Relaxed surfaces of MoS4B2 (R3m)

Miller indices refer to the conventional cell with roughly a = 3.1 Å, c = 39.1 Å. A slab's termination, or an adsorbate's site, needn't be the most stable one. Unless it was free, the lattice is the bulk crystal's, which may come from another functional.

A (0001) slab (2 B, 1 Mo and 4 S atoms), relaxed in r2SCAN+rVV10 with the first 3 atoms held:
7
Lattice="3.107 0 0 -1.5535 2.6907 0 0 0 24.3307" pbc="T T F"
B 1.553 0.897 9.809
S 0 1.794 10.631
S 0 0 13.885
S 0 0 7.29
B 1.553 0.897 8.113
Mo 0 1.794 15.463
S 0 0 17.041

A (11-20) slab (16 B, 8 Mo and 32 S atoms), relaxed in r2SCAN+rVV10:
56
Lattice="5.3815 0 0 1.7938 13.0091 0 0 0 25.4545" pbc="T T F"
S 3.584 1.537 7.034
S 5.385 11.433 7.055
S 5.382 4.861 7.331
S 1.847 8.13 7.313
Mo 7.029 12.999 7.337
B 3.841 5.704 7.713
B 3.39 7.293 7.712
Mo 4.411 13.001 8.651
S 0.887 1.587 8.758
S 2.68 11.411 8.767
S 2.675 4.782 8.893
B 0.895 5.662 8.875
B 6.328 7.359 8.873
S 4.544 8.233 8.888
S 3.55 1.527 10.295
S 5.345 11.476 10.301
Mo 1.803 13.008 10.339
S 5.4 4.834 10.437
S 1.821 8.186 10.434
B 3.62 5.652 10.453
B 3.601 7.366 10.451
Mo 2.666 -0.001 11.93
S 0.868 1.565 11.941
S 2.663 11.443 11.942
S 2.706 4.832 11.964
B 0.911 5.662 11.962
B 6.309 7.36 11.961
S 4.514 8.189 11.963
Mo 5.357 -0.001 13.524
S 3.559 1.565 13.513
S 5.397 4.832 13.49
B 3.602 5.662 13.493
B 3.619 7.36 13.493
S 1.823 8.189 13.492
S 5.354 11.443 13.512
S 2.71 4.834 15.017
B 0.929 5.652 15.002
B 6.292 7.366 15.004
S 4.512 8.186 15.021
Mo 4.493 13.008 15.116
S 0.859 1.527 15.159
S 2.655 11.476 15.153
S 5.366 4.782 16.561
B 3.586 5.662 16.579
B 3.638 7.359 16.581
S 1.853 8.233 16.567
S 3.577 1.587 16.696
S 5.37 11.411 16.687
Mo 7.102 13.001 16.803
B 1.15 5.704 17.742
B 6.08 7.293 17.743
S 2.691 4.861 18.124
S 4.538 8.13 18.141
Mo 4.338 12.999 18.118
S 0.893 1.537 18.42
S 2.694 11.433 18.399

A (0 1 -1 11) slab (12 B, 6 Mo and 24 S atoms), relaxed in r2SCAN+rVV10 with the first 14 atoms held:
42
Lattice="3.107 0 0 1.5535 16.3272 0 0 0 26.8856" pbc="T T F"
Mo 1.553 13.073 11.578
S 3.107 14.872 11.817
B 3.107 3.423 12.139
S 1.553 10.732 12.054
S 1.553 2.225 12.356
S 1.553 5.971 12.946
B 3.107 4.774 13.164
Mo 3.107 11.447 13.722
S 1.553 13.246 13.961
S 3.107 9.106 14.198
B 1.553 1.797 14.283
S 3.107 0.599 14.5
S 3.107 4.345 15.09
B 1.553 3.148 15.308
S 1.553 1.641 6.653
Mo 3.107 0.129 7.442
S 1.553 9.41 7.461
S 1.553 14.142 7.646
B 3.107 8.466 7.869
S 1.553 5.835 8.312
B 3.107 6.978 8.668
Mo 3.107 14.759 9.404
S 3.107 0.299 9.687
S 3.107 12.407 9.873
B 1.553 4.961 10.041
S 3.107 3.786 10.197
S 3.107 7.406 10.614
B 1.553 6.293 11.075
Mo 1.553 9.759 15.89
S 3.107 11.557 16.137
B 3.107 0.302 16.378
S 1.553 7.327 16.375
S 3.107 15.516 16.844
S 1.553 2.818 17.248
B 3.107 1.641 17.406
Mo 3.107 8.038 18.027
S 1.553 9.812 18.377
B 3.107 15.954 18.786
S 3.107 0.771 19.136
S 3.107 6.658 19.642
B 3.107 14.477 19.606
S 1.553 13.543 20.034

A (01-18) slab (20 B, 10 Mo and 40 S atoms), relaxed in r2SCAN+rVV10 with the first 26 atoms held:
70
Lattice="6.214 0 0 0 14.8567 0 0 0 26.3605" pbc="T T F"
S 1.553 0.334 11.173
S 4.66 0.334 11.173
S 1.553 4.126 11.216
S 4.66 4.126 11.216
Mo 0 9.656 11.193
Mo 3.107 9.656 11.193
S 1.553 11.471 11.17
S 4.66 11.471 11.17
B 0 2.973 11.604
B 3.107 2.973 11.604
S 0 7.408 12.002
S 3.107 7.408 12.002
B 1.553 0.188 13.141
B 4.66 0.188 13.141
Mo 1.553 8.357 13.55
Mo 4.66 8.357 13.55
S 0 10.172 13.526
S 3.107 10.172 13.526
S 0 13.891 13.529
S 3.107 13.891 13.529
S 0 2.826 13.572
S 3.107 2.826 13.572
B 1.553 1.673 13.96
B 4.66 1.673 13.96
S 1.553 6.109 14.358
S 4.66 6.109 14.358
S 0 10.168 7.278
S 3.107 12.014 7.463
S 0 5.714 7.796
S 3.107 5.711 7.794
B 1.553 4.821 8.307
B 4.661 4.821 8.307
Mo 1.528 11.055 8.827
Mo 4.686 11.055 8.827
S 0 12.844 8.836
S 0 2.25 9.015
S 3.107 2.251 9.016
B 1.553 3.436 9.267
B 4.661 3.436 9.267
S 1.562 8.791 9.579
S 4.652 8.791 9.578
B 0 1.496 10.819
B 3.107 1.498 10.822
B 0 13.841 15.428
B 3.107 13.84 15.428
S 1.554 1.587 15.931
S 4.66 1.587 15.931
Mo 3.107 7.013 15.934
S 1.532 8.812 15.916
S 4.682 8.812 15.916
Mo 0 6.98 15.963
S 1.553 12.804 16.045
S 4.661 12.804 16.045
B 0 0.453 16.255
B 3.107 0.452 16.254
S 3.107 4.722 16.659
S 0 4.71 16.927
B 1.554 13.513 17.908
B 4.66 13.513 17.908
S 0 14.695 18.092
S 3.107 14.695 18.092
Mo 1.732 5.652 18.307
Mo 4.482 5.652 18.307
S 3.107 7.55 18.284
S 0 7.321 18.415
B 1.553 12.171 18.933
B 4.661 12.171 18.933
S 0 11.309 19.493
S 3.107 11.313 19.497
S 3.107 4.675 19.932
